Relaxed crystal structures

K2LiBO3 (C2), relaxed in r2SCAN:
{"group": "C2", "cell": {"a": 8.718, "b": 6.062, "c": 7.329, "beta": 102.9}, "sites": [["K", "2a", 0, 0, 0], ["K", "2b", 0, 0.1625, 0.5], ["K", "4c", 0.1741, 0.6646, 0.6764], ["Li", "4c", 0.1354, 0.4066, 0.9687], ["B", "4c", 0.1477, 0.6389, 0.2166], ["O", "4c", 0.0674, 0.4374, 0.2116], ["O", "4c", 0.13, 0.8072, 0.3351], ["O", "4c", 0.2409, 0.6661, 0.0856]]}

SrCaB5O9Cl·H2O (P1), relaxed in r2SCAN:
{"group": "P1", "cell": {"a": 6.384, "b": 6.463, "c": 6.602, "alpha": 76.87, "beta": 61.28, "gamma": 60.75}, "sites": [["Sr", "1a", -0.0085, 0.0192, -0.0017], ["Ca", "1a", 0.6705, 0.5347, 0.4598], ["H", "1a", 0.1168, 0.4171, 1.0094], ["H", "1a", 0.8805, 0.5882, -0.0495], ["B", "1a", 0.1889, 0.4231, 0.4506], ["B", "1a", 0.3235, 0.0135, 0.3416], ["B", "1a", 0.5355, 0.9667, 0.89], ["B", "1a", 0.569, 0.0933, 0.4929], ["B", "1a", 0.9751, 0.8628, 0.5511], ["O", "1a", 0.1272, 0.2626, 0.4169], ["O", "1a", 0.2232, 0.853, 0.5085], ["O", "1a", 0.3546, 0.9812, 0.1133], ["O", "1a", 0.4194, 0.3521, 0.4667], ["O", "1a", 0.4331, 0.0264, 0.7319], ["O", "1a", 0.5803, 0.9601, 0.3308], ["O", "1a", 0.8051, 0.8834, 0.8151], ["O", "1a", 0.829, 0.062, 0.4409], ["O", "1a", 0.9358, 0.4496, 0.0447], ["O", "1a", 0.9959, 0.6497, 0.4811], ["Cl", "1a", 0.4663, 0.4813, 0.9254]]}

Rb2B2Se7 (C2/c), relaxed in r2SCAN:
{"group": "C2/c", "cell": {"a": 16.103, "b": 7.367, "c": 12.718, "beta": 122.56}, "sites": [["Rb", "8f", 0.1026, 0.2268, 0.0212], ["B", "8f", 0.1157, 0.2716, 0.3494], ["Se", "4e", 0, 0.4513, 0.25], ["Se", "8f", 0.0809, 0.0179, 0.2698], ["Se", "8f", 0.1323, 0.2945, 0.52], ["Se", "8f", 0.2262, 0.3805, 0.3358]]}

RbScHBP2O9 (P-1), relaxed in r2SCAN:
{"group": "P-1", "cell": {"a": 5.34, "b": 8.437, "c": 8.39, "alpha": 87.62, "beta": 80.13, "gamma": 86.71}, "sites": [["Rb", "2i", 0.2231, 0.324, 0.1215], ["Sc", "2i", 0.2178, 0.8072, 0.2005], ["H", "2i", 0.0928, 0.8713, 0.5213], ["B", "2i", 0.3862, 0.7248, 0.5633], ["P", "2i", 0.2883, 0.9403, 0.8049], ["P", "2i", 0.3103, 0.4187, 0.6969], ["O", "2i", 0.042, 0.9987, 0.7445], ["O", "2i", 0.0664, 0.3556, 0.7912], ["O", "2i", 0.2151, 0.799, 0.4589], ["O", "2i", 0.2241, 0.8289, 0.954], ["O", "2i", 0.2486, 0.5982, 0.6649], ["O", "2i", 0.3777, 0.338, 0.531], ["O", "2i", 0.4488, 0.0733, 0.8381], ["O", "2i", 0.458, 0.8415, 0.6686], ["O", "2i", 0.468, 0.6029, 0.2101]]}
